Relaxed crystal structures

Ni3Ge2 (R-3m), relaxed in r2SCAN:
{"group": "R-3m", "cell": {"a": 4.934, "c": 18.426}, "sites": [["Ni", "18h", 0.1642, 0.8358, 0.4378], ["Ge", "6c", 0, 0, 0.1207], ["Ge", "6c", 0, 0, 0.3311]]}

Ni5Ge3 (C2/c), relaxed in r2SCAN:
{"group": "C2/c", "cell": {"a": 10.723, "b": 6.677, "c": 6.308, "beta": 120.92}, "sites": [["Ni", "4c", 0.25, 0.25, 0], ["Ni", "8f", 0.0732, 0.2433, 0.1463], ["Ni", "8f", 0.1734, 0.4138, 0.5861], ["Ge", "4e", 0, 0.6039, 0.25], ["Ge", "8f", 0.151, 0.0664, 0.5485]]}
